Relaxed structures from a DFT study of interstitial Cl in Zn2SnO4 (P4122)

They can include metastable forms and reference structures, such as a clean host or a free molecule. Learned potentials proposed many of the starting structures, and made any amorphous part.

A periodic cell (ClO64Sn16Zn32, charge -1), relaxed in r2SCAN:
113
Lattice="6.133 6.133 -8.6148 6.133 -6.133 -8.6148 -6.133 6.133 -8.6148" pbc="T T T"
Zn 4.77 6.147 -23.657
O 6.084 4.576 -23.623
O 4.544 3.199 -21.615
O 4.569 6.069 -21.581
O 7.733 3.209 -21.467
Sn 3.069 4.712 -21.53
Zn 6.163 4.796 -21.542
Zn 4.568 7.546 -20.231
O 2.892 4.524 -19.483
O 6.255 4.562 -19.475
O 6.213 1.577 -19.354
Sn 7.601 3.065 -19.405
O 2.72 7.773 -19.382
O 2.903 1.56 -19.332
O 9.077 1.572 -19.293
Zn 4.592 4.58 -18.405
O 4.566 6.557 -18.359
O 7.719 0.061 -17.282
Sn 3.064 1.39 -17.258
O 1.561 2.888 -17.33
O 7.722 2.919 -17.338
O 1.539 6.176 -17.288
Sn 3.082 7.541 -17.312
O 1.558 9.066 -17.287
O 4.581 0.037 -17.249
Zn 0.008 1.383 -17.206
Zn 6.132 1.358 -17.25
Sn 9.204 1.442 -17.21
O 4.562 2.876 -17.189
Zn -0.007 7.492 -17.202
O 10.703 0.07 -17.141
Zn 1.489 4.545 -16.164
Zn 7.739 4.525 -16.173
Cl 4.233 5.576 -16.088
O 3.257 1.396 -15.202
O 3.095 7.917 -15.25
Zn 4.764 -0.028 -15.112
O 6.071 1.531 -15.149
O -0.042 1.574 -15.106
O 9.32 1.573 -15.139
Sn 4.66 3.015 -15.096
O -0.073 7.691 -15.114
Sn -1.417 9.209 -15.063
O 9.34 -1.582 -14.981
O 3.228 -1.545 -15.012
Sn -1.443 3.042 -15.01
O -0.105 4.569 -14.989
Zn -1.385 6.125 -15.038
O 6.274 4.313 -14.863
O 2.789 3.911 -14.837
Zn 5.689 6.18 -14.514
Zn 7.661 1.572 -13.982
Zn 1.628 1.658 -14.008
Zn 1.577 7.709 -14.035
O 4.562 -2.964 -13.042
O 4.594 -0.092 -12.964
O -1.622 3.183 -12.951
O 4.533 3.152 -12.995
Sn 3.018 4.662 -12.976
Sn 3.084 -1.441 -12.95
Zn 6.133 -1.407 -12.946
O 7.681 -0.071 -12.887
O 1.615 -0.042 -12.911
Zn -0.031 4.721 -12.874
O 4.576 6.006 -12.91
O -1.609 6.057 -12.944
O 1.573 6.087 -12.903
O 7.698 -2.905 -12.83
O 7.677 3.188 -12.78
Zn 6.069 4.464 -12.76
O 1.519 3.22 -12.743
Zn 4.557 1.5 -11.831
Zn -1.555 7.686 -11.839
Zn 4.56 7.69 -11.841
O 2.96 -1.578 -10.865
O 2.964 4.607 -10.873
Sn 7.551 -3.064 -10.761
O 6.177 -1.566 -10.821
Zn 1.435 0.025 -10.817
Zn 7.456 0.037 -10.794
O 0.246 1.623 -10.83
O -3.259 4.601 -10.843
O 0.087 4.612 -10.791
O 6.151 4.597 -10.758
Zn 1.399 6.159 -10.792
O 6.175 -4.564 -10.726
O 6.115 1.589 -10.668
Sn 1.507 3.133 -10.721
Sn 7.5 3.099 -10.7
O 2.979 1.581 -10.641
Zn 4.579 -1.562 -9.669
Zn -1.565 4.562 -9.739
Zn 4.531 4.581 -9.637
Zn -0.053 1.346 -8.773
O 1.621 2.952 -8.677
O -4.587 6.174 -8.685
O 1.535 0.055 -8.634
Sn 3.054 1.43 -8.588
O -1.546 2.92 -8.578
O 4.553 -3.204 -8.493
O 4.542 0.045 -8.529
O 4.548 2.934 -8.502
Zn -4.556 4.57 -7.527
Zn 1.559 4.581 -7.525
O 0.1 1.709 -6.572
O 3.243 1.567 -6.525
Sn -1.452 3.062 -6.515
O 3.2 -1.589 -6.359
O -0.068 4.56 -6.426
Zn 1.708 1.645 -5.329
Sn 3.024 -1.465 -4.295
O 1.483 -0.074 -4.324
Zn 1.355 0.018 -2.184

A periodic cell (ClO64Sn16Zn32, charge +1), relaxed in r2SCAN:
113
Lattice="6.133 6.133 -8.6148 6.133 -6.133 -8.6148 -6.133 6.133 -8.6148" pbc="T T T"
Zn 4.79 6.131 -23.75
O 6.104 4.59 -23.59
O 4.388 6.127 -21.767
O 4.598 3.245 -21.594
Zn 6.21 4.695 -21.526
O 7.761 3.183 -21.442
Zn 3.455 7.836 -21.1
O 2.946 4.568 -19.495
Sn 7.616 3.031 -19.376
O 6.284 4.542 -19.421
O 2.928 1.591 -19.305
O 6.207 1.561 -19.332
O 9.089 1.558 -19.292
O 2.762 7.714 -19.279
Zn 4.613 4.581 -18.339
O 1.555 0.073 -17.281
O 7.705 0.066 -17.273
Zn 6.113 1.371 -17.264
O 1.578 2.945 -17.313
O 7.72 2.92 -17.308
O 1.589 6.206 -17.26
O 1.585 9.086 -17.275
O 4.548 0.056 -17.199
O 10.711 0.083 -17.159
Zn 0.011 1.415 -17.224
Sn 3.061 1.444 -17.23
Sn 9.201 1.444 -17.224
O 4.541 2.94 -17.162
O 4.584 6.186 -17.172
Zn 0.041 7.528 -17.182
Sn 3.093 7.579 -17.243
Zn 1.565 4.588 -16.151
Zn 7.699 4.541 -16.128
O 3.178 1.588 -15.158
O 6.004 1.559 -15.193
O 9.311 1.633 -15.151
O 3.227 7.71 -15.164
Zn 4.711 -0.01 -15.101
O -0.066 1.597 -15.118
Sn -1.426 3.121 -15.109
Sn 4.664 3.081 -15.099
Zn 4.716 6.133 -15.062
O -0.024 7.716 -15.091
Sn -1.394 9.213 -15.051
O 3.222 -1.575 -14.994
O 6.079 -1.552 -15.016
O -0.027 4.583 -14.99
O 3.195 4.569 -14.983
O 6.07 4.558 -15.01
Zn -1.328 6.152 -15.032
Zn 7.566 1.531 -14.132
Zn 1.539 1.545 -13.959
Zn 1.6 7.67 -13.982
O -1.633 3.277 -13.065
O 4.588 -2.931 -13.016
Sn 9.16 -1.493 -12.951
O 4.59 -0.051 -12.986
O 4.575 3.219 -13.02
O 4.552 6.089 -12.982
Sn 3.118 -1.459 -12.922
Zn 6.135 -1.363 -12.924
O 7.726 -0.015 -12.884
Zn 0.003 4.719 -12.877
Sn 3.073 4.7 -12.917
Zn 6.106 4.785 -12.936
O -1.544 6.089 -12.943
O 7.691 -2.934 -12.835
O 1.637 -0.093 -12.835
O 7.828 3.094 -12.813
O 1.61 3.184 -12.766
O 1.567 6.055 -12.85
Zn 4.596 1.568 -11.862
Zn -1.546 7.705 -11.829
Cl -0.669 0.921 -11.635
O -3.228 4.571 -10.86
O 6.177 4.616 -10.855
Sn 7.578 -3.047 -10.756
O 3.004 -1.614 -10.844
O 6.209 -1.544 -10.83
O 0.098 4.541 -10.792
O 2.997 4.611 -10.834
Zn 1.384 6.146 -10.767
O 6.203 -4.544 -10.71
Zn 1.635 -0.086 -10.669
Zn 7.462 0.024 -10.736
O 6.149 1.602 -10.679
Sn 1.57 3.141 -10.69
Sn 7.505 3.114 -10.71
O 3.004 1.59 -10.639
O 0.297 1.581 -10.382
Zn 4.621 -1.533 -9.663
Zn -1.562 4.559 -9.707
Zn 4.609 4.596 -9.654
O 1.662 0.041 -8.603
Sn 3.139 1.448 -8.561
O 1.67 2.943 -8.641
O 4.565 -3.193 -8.538
O 4.626 0.069 -8.523
O -1.567 2.927 -8.53
O 4.612 2.954 -8.497
Zn 0.076 1.29 -8.43
Zn -4.559 4.595 -7.524
Zn 1.563 4.589 -7.524
O -0.05 1.561 -6.464
O 3.255 1.585 -6.496
Sn -1.418 3.071 -6.47
O 3.208 -1.521 -6.391
O 3.21 4.527 -6.389
Zn 1.588 1.564 -5.38
Sn 3.06 -1.374 -4.319
O 1.538 -0.059 -4.262
Zn -1.536 1.565 -3.23
Zn 1.392 0.034 -2.151

A periodic cell (ClO64Sn16Zn32, charge +3), relaxed in r2SCAN:
113
Lattice="6.133 6.133 -8.6148 6.133 -6.133 -8.6148 -6.133 6.133 -8.6148" pbc="T T T"
Zn 4.778 6.134 -23.743
O 4.517 3.235 -21.669
Zn 6.22 4.69 -21.671
O 7.74 3.161 -21.48
O 4.53 6.062 -21.476
O 2.831 4.685 -19.706
O 6.314 4.595 -19.573
Zn 4.654 5.451 -19.519
Sn 7.592 3.051 -19.389
O 6.168 1.596 -19.283
O 9.058 1.57 -19.281
O 2.938 7.692 -19.257
O 2.977 1.641 -19.235
Cl 3.786 4.469 -17.363
O 4.6 5.917 -17.433
O 1.498 0.03 -17.262
O 7.699 0.051 -17.282
O 7.695 2.922 -17.302
O 1.719 2.998 -17.303
O 1.546 9.068 -17.293
O 4.573 0.11 -17.17
O 10.689 0.052 -17.19
Sn 2.984 1.337 -17.193
Zn 6.192 1.349 -17.218
Sn 9.198 1.43 -17.223
O 1.648 6.132 -17.246
Sn 2.989 7.635 -17.191
O 4.721 3.243 -16.993
Zn 7.635 4.563 -16.123
Zn 1.549 10.69 -16.128
Zn 1.502 4.592 -15.981
O 3.228 1.619 -15.178
O 6.063 1.59 -15.17
O 3.259 7.607 -15.161
Zn 4.803 -0.026 -15.073
O -0.065 1.583 -15.134
O 9.354 1.553 -15.147
Sn -1.469 3.077 -15.078
O -0.035 7.664 -15.143
Sn -1.42 9.157 -15.108
O -0.081 10.697 -15.054
O -0.105 4.575 -14.963
Zn -1.418 6.133 -15.036
O 6.026 4.592 -14.925
Sn 4.715 3.034 -14.818
O 3.207 4.537 -14.818
Zn 4.747 6.164 -14.795
Zn 1.533 1.577 -13.985
Zn 7.7 1.604 -14.025
Zn 1.542 7.641 -13.968
Sn 9.082 -1.443 -13.129
O 4.573 -2.95 -13.013
O 4.566 -0.063 -13.004
O 7.623 -0.043 -12.997
O -1.594 3.258 -13.009
O 7.661 -2.963 -12.887
Sn 3.08 -1.459 -12.946
Zn 6.102 -1.406 -12.917
O 1.596 -0.068 -12.935
Zn -0.032 4.771 -12.877
O -1.591 6.101 -12.945
O 1.547 3.183 -12.792
O 4.548 3.18 -12.82
O 7.701 3.206 -12.816
Sn 3.039 4.692 -12.778
Zn 6.132 4.774 -12.822
O 1.54 6.062 -12.806
O 4.548 6.067 -12.808
Zn -1.59 1.718 -11.879
Zn 4.564 1.474 -11.767
Zn -1.553 7.74 -11.849
O 2.958 -1.601 -10.877
Zn 7.483 0.011 -10.871
Sn 7.598 -3.047 -10.795
O 6.202 -1.575 -10.824
Zn 1.492 -0.009 -10.806
Sn 7.54 3.067 -10.755
O 0.024 4.531 -10.781
O 2.866 4.518 -10.753
O -3.227 4.554 -10.819
O 6.179 4.56 -10.768
O 6.227 -4.536 -10.662
O -0.005 1.485 -10.677
O 2.894 1.53 -10.672
O 6.209 1.528 -10.68
Sn 1.385 3.022 -10.741
Zn 1.328 6.122 -10.732
Zn 4.582 -1.589 -9.697
Zn 4.548 4.54 -9.654
Zn -1.586 4.578 -9.686
O 1.536 0.033 -8.66
O 1.563 2.879 -8.682
Zn 6.081 -4.748 -8.62
Zn 6.127 1.285 -8.613
Zn 0.089 1.423 -8.558
Sn 3.072 1.382 -8.606
O 4.563 -3.213 -8.528
O 4.567 0.007 -8.547
O -1.559 2.828 -8.538
O 4.56 2.866 -8.547
Zn 1.551 4.556 -7.599
O -0.079 1.499 -6.533
O 3.203 1.552 -6.543
Sn -1.414 3.042 -6.453
O -0.054 4.536 -6.455
O 3.236 4.562 -6.503
O 3.162 -1.582 -6.355
O -2.909 4.514 -6.412
Zn 1.565 1.528 -5.391
Sn 3.039 -1.402 -4.288
O 1.546 -0.034 -4.201
Zn -1.545 1.602 -3.149
Zn 1.337 -0.003 -2.131

A periodic cell (ClO64Sn16Zn32, atomic moments summing to 0.9 μB), relaxed in r2SCAN:
113
Lattice="6.133 6.133 -8.6148 6.133 -6.133 -8.6148 -6.133 6.133 -8.6148" pbc="T T T"
Zn 4.761 6.128 -23.684
O 4.551 3.184 -21.634
O 4.539 6.051 -21.573
O 7.669 3.185 -21.467
Sn 3.062 4.654 -21.523
Zn 6.097 4.746 -21.528
Zn 4.559 7.678 -20.465
O 2.91 4.527 -19.46
O 6.215 1.573 -19.375
O 9.074 1.561 -19.351
Sn 7.59 3.094 -19.399
O 6.166 4.548 -19.418
O 2.927 1.566 -19.29
O 2.904 7.71 -19.313
Zn 4.54 4.549 -18.28
Zn 6.044 0.795 -17.612
O 8.23 3.278 -17.5
O 1.548 0.053 -17.294
Sn 9.273 1.453 -17.268
O 1.524 2.924 -17.322
O 1.532 6.188 -17.299
O 1.557 9.056 -17.327
O 10.723 0.037 -17.194
Zn 0.004 1.367 -17.224
Sn 3.009 1.461 -17.21
O 4.537 6.193 -17.186
Sn 3.035 7.555 -17.245
O 4.435 -0.035 -17.133
O 4.406 2.959 -17.089
Zn 1.518 4.567 -16.173
Zn 1.524 10.703 -16.174
Cl 6.854 2.15 -15.993
O 9.422 1.527 -15.152
O -0.088 7.689 -15.162
O 3.18 7.721 -15.181
O 6.046 -1.528 -15.056
O -0.044 1.553 -15.106
O 3.136 1.565 -15.142
Sn -1.414 3.056 -15.072
Zn -1.411 6.126 -15.096
Zn 4.714 6.16 -15.082
Sn -1.453 9.192 -15.096
O 9.324 -1.592 -14.984
Zn 4.637 -0.014 -15.014
Sn 4.606 3.086 -15.024
O -0.078 4.582 -15.017
O 3.136 4.576 -14.996
O 6 4.614 -14.995
O -0.077 10.686 -15.027
O 5.708 1.472 -14.241
Zn 1.528 7.704 -14.044
Zn 1.522 1.565 -13.949
Zn 7.779 1.522 -13.839
O 4.534 -2.937 -13.049
Sn 3.007 -1.467 -12.956
O -1.591 3.206 -12.997
O -1.59 6.077 -12.974
O 4.517 6.106 -12.995
Zn 6.09 -1.38 -12.915
O 1.514 -0.079 -12.88
O 4.495 -0.142 -12.88
O 4.462 3.294 -12.947
Sn 3.015 4.732 -12.945
Zn -0.038 4.759 -12.912
Zn 6.081 4.785 -12.915
O 1.521 6.093 -12.911
O 7.693 -2.945 -12.841
O 7.698 -0.119 -12.836
O 1.517 3.236 -12.831
O 7.711 3.215 -12.832
Zn 4.566 1.564 -11.914
Zn -1.592 7.694 -11.868
O 2.917 -1.533 -10.929
O -3.235 4.557 -10.862
O 2.913 4.564 -10.875
Zn 1.528 6.144 -10.877
Sn 7.54 -3.078 -10.771
O 6.158 -1.59 -10.819
Zn 1.366 0.007 -10.79
Zn 7.468 -0.027 -10.763
Sn 1.408 3.088 -10.768
Sn 7.537 3.062 -10.774
O 0.047 4.625 -10.789
O 6.178 4.568 -10.836
O 6.191 -4.588 -10.745
O 0.039 1.582 -10.726
O 2.9 1.601 -10.708
O 6.168 1.561 -10.74
Zn 4.504 -1.594 -9.696
Zn -1.622 4.479 -9.735
Zn 4.558 4.568 -9.715
O 1.703 6.094 -8.781
O 1.531 0.1 -8.686
O 1.558 2.936 -8.709
O 4.527 0.049 -8.582
Zn -0.031 1.38 -8.634
Sn 3.048 1.447 -8.646
Zn 6.095 1.363 -8.646
O 4.686 -3.241 -8.526
O -1.6 2.906 -8.547
O 4.537 2.927 -8.548
Zn 1.541 -1.45 -7.499
Zn 1.57 4.548 -7.533
O 3.186 1.573 -6.567
O -0.07 1.58 -6.533
Sn -1.441 3.072 -6.486
O 3.201 -1.584 -6.375
O -2.961 4.542 -6.399
Zn 1.543 1.559 -5.397
Sn 3.049 -1.436 -4.317
O 1.549 -0.062 -4.271
Zn -1.536 1.578 -3.271
Zn 1.368 -0.004 -2.161

A periodic cell (ClO64Sn16Zn32, charge +2, atomic moments summing to 0.9 μB), relaxed in r2SCAN:
113
Lattice="6.133 6.133 -8.6148 6.133 -6.133 -8.6148 -6.133 6.133 -8.6148" pbc="T T T"
Zn 4.753 6.087 -23.722
O 6.104 4.557 -23.595
O 4.505 5.953 -21.702
O 4.57 3.131 -21.597
Zn 6.154 4.797 -21.504
O 7.728 3.232 -21.445
Zn 3.397 7.408 -21.067
O 2.915 4.537 -19.491
Sn 7.556 3.072 -19.391
O 6.216 4.601 -19.434
O 2.914 1.563 -19.306
O 6.204 1.555 -19.339
O 9.065 1.587 -19.31
O 2.752 7.654 -19.262
Zn 4.57 4.589 -18.323
O 1.564 0.052 -17.278
O 7.703 0.059 -17.298
Zn 6.108 1.373 -17.27
O 1.559 2.927 -17.297
O 7.71 2.926 -17.329
O 1.593 9.059 -17.27
O 4.554 0.053 -17.203
Zn 0.018 1.376 -17.209
Sn 3.055 1.433 -17.231
Sn 9.198 1.44 -17.241
O 4.53 2.935 -17.171
O 1.588 6.179 -17.224
O 4.597 6.206 -17.187
Zn 0.04 7.497 -17.178
Sn 3.089 7.566 -17.221
O 10.706 0.071 -17.134
Zn 7.696 4.554 -16.153
Zn 1.554 4.563 -16.122
O 3.18 1.595 -15.161
O 6.005 1.564 -15.204
O 9.294 1.573 -15.177
O 3.244 7.722 -15.155
Zn 4.714 -0.002 -15.101
O -0.081 1.564 -15.1
Sn -1.45 3.068 -15.123
Sn 4.667 3.09 -15.11
Zn 4.768 6.142 -15.08
O -0.02 7.656 -15.081
O 3.221 -1.562 -14.999
O 6.088 -1.538 -15.002
O 3.209 4.588 -14.989
O 6.079 4.562 -15.033
Zn -1.358 6.116 -15.027
Sn -1.372 9.168 -15.04
O -0.045 4.523 -14.929
Zn 7.561 1.607 -14.132
Zn 1.548 1.598 -13.966
Zn 1.614 7.723 -13.988
O -1.868 3.041 -13.104
O 4.562 -2.914 -13.007
Sn 9.182 -1.587 -12.952
O 4.59 -0.049 -12.987
O 4.593 3.221 -13.029
O 4.619 6.104 -12.995
Sn 3.087 -1.427 -12.937
Zn 6.136 -1.356 -12.921
O 7.829 0.013 -12.888
Sn 3.141 4.738 -12.923
Zn 6.137 4.739 -12.929
Zn 0.112 4.814 -12.902
O -1.532 5.969 -12.915
O 7.651 -2.945 -12.829
O 1.599 -0.028 -12.82
O 7.67 3.158 -12.814
O 1.684 3.251 -12.757
O 1.638 6.112 -12.838
Zn 4.614 1.574 -11.871
Zn -1.56 7.632 -11.826
Cl -0.694 2.139 -11.684
O -3.202 4.514 -10.856
O 2.956 -1.579 -10.847
O 6.193 -1.56 -10.843
O 0.185 4.583 -10.781
O 6.194 4.599 -10.813
O 3.065 4.656 -10.826
Zn 1.447 6.181 -10.768
O 6.183 -4.568 -10.692
Sn 7.554 -3.078 -10.741
Zn 1.564 -0.068 -10.716
Zn 7.453 -0.024 -10.682
O 6.151 1.565 -10.668
Sn 7.508 3.078 -10.709
Sn 1.689 3.163 -10.668
O 3.042 1.592 -10.628
O 0.357 1.514 -10.486
Zn 4.596 -1.551 -9.683
Zn -1.537 4.564 -9.711
Zn 4.653 4.578 -9.609
O 1.634 0.057 -8.641
Sn 3.146 1.419 -8.552
O 1.683 2.946 -8.636
O 4.556 -3.207 -8.548
O 4.62 0.026 -8.511
Zn 0.07 1.361 -8.477
O -1.532 2.917 -8.54
O 4.624 2.914 -8.484
Zn -4.565 4.58 -7.524
Zn 1.567 4.597 -7.512
O 3.251 1.542 -6.49
O -0.036 1.582 -6.488
Sn -1.415 3.086 -6.458
O 3.208 -1.56 -6.38
O 3.213 4.479 -6.393
Zn 1.576 1.541 -5.375
Sn 3.017 -1.441 -4.31
O 1.558 -0.062 -4.242
Zn -1.534 1.575 -3.241
Zn 1.39 0.011 -2.143

A periodic cell (ClO64Sn16Zn32, charge +2, atomic moments summing to 0.9 μB), relaxed in r2SCAN:
113
Lattice="6.133 6.133 -8.6148 6.133 -6.133 -8.6148 -6.133 6.133 -8.6148" pbc="T T T"
O 6.069 4.559 -23.63
Zn 4.762 6.151 -23.647
O 4.575 3.18 -21.626
O 4.572 6.055 -21.582
O 7.659 3.139 -21.455
Sn 3.102 4.649 -21.532
Zn 6.128 4.752 -21.529
Zn 4.551 7.674 -20.475
O 2.958 4.496 -19.463
Sn 7.559 3.059 -19.37
O 6.207 4.572 -19.445
O 2.927 1.534 -19.287
O 6.166 1.582 -19.31
O 9.047 1.554 -19.28
O 2.871 7.665 -19.32
Zn 4.604 4.535 -18.298
O 1.557 0.053 -17.27
O 7.713 0.055 -17.294
O 1.576 2.905 -17.306
O 7.696 2.934 -17.307
O 1.537 6.161 -17.328
O 1.595 9.056 -17.291
O 4.572 0.045 -17.209
Zn 0.013 1.421 -17.188
Sn 3.064 1.419 -17.215
Zn 6.137 1.403 -17.228
Sn 9.186 1.47 -17.199
O 4.537 6.161 -17.192
Zn -0.005 7.467 -17.163
Sn 3.043 7.534 -17.238
O 10.71 0.129 -17.101
O 4.553 2.903 -17.13
Zn 1.531 4.552 -16.165
Zn 7.682 4.568 -16.146
Zn 1.543 10.702 -16.148
Zn 4.803 -0.076 -15.231
O 3.181 7.66 -15.178
O 3.222 1.547 -15.139
O 6.067 1.538 -15.12
O -0.049 1.58 -15.094
O 9.321 1.585 -15.13
Sn 4.691 3.042 -15.065
Sn -1.441 3.064 -15.067
Zn -1.419 6.116 -15.074
Zn 4.739 6.093 -15.104
O -0.077 7.678 -15.143
Sn -1.436 9.191 -15.078
O 9.348 -1.588 -14.985
O 3.177 4.544 -15.019
O 6.065 4.547 -15.024
O -0.071 4.575 -15.012
Zn 1.575 1.55 -13.972
Zn 7.674 1.519 -13.961
Zn 1.537 7.666 -14.025
O 4.599 -0.306 -13.24
Sn 3.002 -1.579 -12.978
Zn 6.237 -1.641 -13.026
O -1.589 3.206 -12.991
O 4.575 3.373 -13.015
Sn 3.012 4.761 -12.97
O -1.592 6.06 -12.971
O 4.536 6.111 -12.996
O 7.721 -0.152 -12.871
O 1.611 -0.101 -12.885
Zn -0.028 4.743 -12.922
Zn 6.109 4.788 -12.945
O 7.745 -3.011 -12.842
O 1.567 3.225 -12.823
O 7.688 3.188 -12.795
O 1.52 6.095 -12.827
Cl 5.232 0.696 -12.004
Zn -1.564 7.676 -11.842
Zn 4.565 7.678 -11.817
Zn 4.381 2.703 -11.185
O 2.948 -1.608 -10.905
O 6.225 -1.626 -10.856
O 3.052 4.416 -10.874
Sn 7.59 -3.121 -10.762
Zn 7.628 -0.104 -10.766
Zn 1.413 -0.002 -10.801
O 6.146 4.549 -10.804
O -3.206 4.578 -10.844
O 0.057 4.604 -10.816
Zn 1.34 6.172 -10.751
O 6.186 -4.593 -10.694
O 0.025 1.543 -10.734
Sn 1.359 3.071 -10.745
Sn 7.615 3.105 -10.726
O 2.836 1.618 -10.618
O 6.08 1.784 -10.521
Zn 4.586 -1.554 -9.711
Zn -1.564 4.548 -9.688
Zn 4.607 4.697 -9.539
O 1.541 0.028 -8.684
Zn -0.03 1.327 -8.653
O 1.514 2.922 -8.677
O 4.532 0.062 -8.563
Sn 3.005 1.425 -8.567
O -1.596 2.884 -8.569
O 4.549 -3.186 -8.519
O 4.487 2.956 -8.526
Zn 1.594 4.563 -7.555
O -0.066 1.505 -6.545
O 3.198 1.558 -6.521
Sn -1.442 2.997 -6.506
O -0.044 4.483 -6.461
O 3.189 -1.582 -6.367
O -2.929 4.489 -6.416
Zn 1.537 1.498 -5.407
O -1.585 3.132 -4.431
Sn 3.049 -1.458 -4.31
O 1.529 -0.094 -4.237
Zn 1.363 -0.008 -2.127

A periodic cell (ClO64Sn16Zn32, charge +1), relaxed in r2SCAN:
113
Lattice="6.133 6.133 -8.6148 6.133 -6.133 -8.6148 -6.133 6.133 -8.6148" pbc="T T T"
Zn 4.706 6.061 -23.704
O 4.553 3.191 -21.644
Zn 6.154 4.748 -21.583
O 4.561 6.047 -21.596
O 7.735 3.179 -21.484
Zn 4.562 7.648 -20.45
O 2.969 4.548 -19.501
O 6.255 4.556 -19.51
Sn 7.598 3.033 -19.422
O 2.928 1.546 -19.317
O 9.057 1.536 -19.302
O 6.19 1.557 -19.349
O 2.927 7.797 -19.33
Zn 4.686 4.514 -18.444
O 1.885 3.089 -17.439
O 1.641 6.33 -17.403
O 7.676 2.898 -17.344
Sn 3.091 7.725 -17.275
O 1.566 9.14 -17.305
O 4.571 0.049 -17.181
O 10.633 0.013 -17.169
O 1.537 0.154 -17.226
Sn 3.113 1.439 -17.246
Zn 6.133 1.372 -17.238
Sn 9.135 1.384 -17.23
O 4.444 6.12 -17.211
O 4.609 2.956 -17.137
Zn 2.714 4.867 -16.753
Zn 7.659 4.543 -16.186
Cl 0.699 3.978 -16.011
O 3.2 1.607 -15.178
O 3.217 7.721 -15.195
Zn 4.738 -0.024 -15.076
O -0.193 1.518 -15.075
O 6.068 1.519 -15.124
O 9.194 1.471 -15.143
O -0.086 7.651 -15.141
Sn -1.434 9.172 -15.093
O 3.219 -1.576 -15.002
Sn 4.755 3.041 -15.036
O 3.387 4.604 -14.963
O 6.113 4.557 -14.991
Zn 4.815 6.148 -15.007
Zn -1.552 6.179 -15.039
O -0.068 10.676 -15.038
O -0.367 4.588 -14.793
Zn 1.523 1.566 -14.039
Zn 1.557 7.667 -14.036
Zn 7.617 1.549 -13.926
O 4.571 -2.939 -13.005
O 4.564 -0.066 -12.98
O 4.538 3.196 -12.98
O 7.704 -2.94 -12.866
Sn 3.07 -1.447 -12.929
Zn 6.119 -1.379 -12.914
Sn 9.195 -1.45 -12.946
O 1.578 -0.063 -12.906
O -1.692 3.175 -12.939
O 1.54 3.204 -12.854
Sn 3.042 4.688 -12.923
Zn 6.095 4.762 -12.883
O -1.638 6.067 -12.947
O 1.54 6.053 -12.892
O 4.544 6.078 -12.927
O 7.691 -0.081 -12.846
O 7.637 3.215 -12.803
Zn -0.071 4.773 -12.805
Zn -1.563 7.699 -11.853
Zn 4.561 1.546 -11.847
O 2.953 -1.607 -10.86
O 2.891 4.532 -10.857
Sn 7.589 -3.078 -10.827
O 6.209 -1.581 -10.81
Zn 1.413 -0.008 -10.804
Zn 7.505 0.033 -10.809
Sn 1.414 3.038 -10.781
O 0.039 4.544 -10.809
O -3.26 4.592 -10.81
O 6.148 4.598 -10.784
Zn 1.369 6.114 -10.782
O 0.044 1.528 -10.706
O 2.911 1.551 -10.703
O 6.158 1.569 -10.694
Sn 7.504 3.089 -10.745
O 6.178 -4.53 -10.626
Zn 4.592 -1.609 -9.662
Zn 4.517 4.534 -9.685
Zn -1.58 4.581 -9.707
O 1.542 0.033 -8.689
O 1.568 2.898 -8.716
O 1.519 6.148 -8.693
Zn 6.03 -4.809 -8.571
Zn -0.007 1.338 -8.623
Zn 6.116 1.319 -8.6
Sn 3.046 1.411 -8.636
O 4.453 -3.262 -8.461
O 4.533 0.019 -8.537
O -1.515 2.948 -8.538
O 4.538 2.888 -8.537
Zn 1.539 4.538 -7.557
Zn -4.575 4.625 -7.525
O 3.17 1.566 -6.557
O -0.056 1.551 -6.543
Sn -1.424 3.061 -6.453
Sn 4.464 -3.192 -6.359
O 3.192 4.522 -6.394
O -0.054 4.554 -6.4
O 3.092 -1.617 -6.33
Zn 1.549 1.542 -5.387
Sn 2.989 -1.427 -4.259
O 1.511 -0.034 -4.215
Zn -1.554 1.562 -3.204
Zn 1.343 0.01 -2.106
